Relaxed structures from a DFT study of a free-standing (100) film of 2 cation layers cut from body-centred tetragonal (P42/mnm) ZnO; indexed on a 5.5 × 5.5 × 3.3 Å cell, bare

They can include metastable forms, forms that only their symmetry keeps from distorting, and reference structures, such as a clean host or a free molecule. Many lattices were held, and may come from another functional. Learned potentials proposed many of the starting structures, and made any amorphous part.

A bulk crystal (ZnO), relaxed in r2SCAN+rVV10 with the lattice free:
{"group": "P4_2/mnm", "cell": {"a": 5.492, "c": 3.254}, "sites": [["O", "4g", 0.1832, 0.1832, 0.5], ["Zn", "4f", 0.1821, 0.8179, 0.5]]}

A film (4 O and 4 Zn atoms), relaxed in r2SCAN+rVV10:
8
Lattice="3.2543 0 0 0 5.4922 0 0 0 17.1" pbc="T T F"
O 1.628 4.529 7.019
Zn 1.627 0.873 7.233
Zn 0.001 3.691 7.42
O 0 1.772 7.485
O 0.001 3.727 9.616
Zn 3.254 1.808 9.681
Zn 1.628 4.626 9.867
O 1.627 0.969 10.081
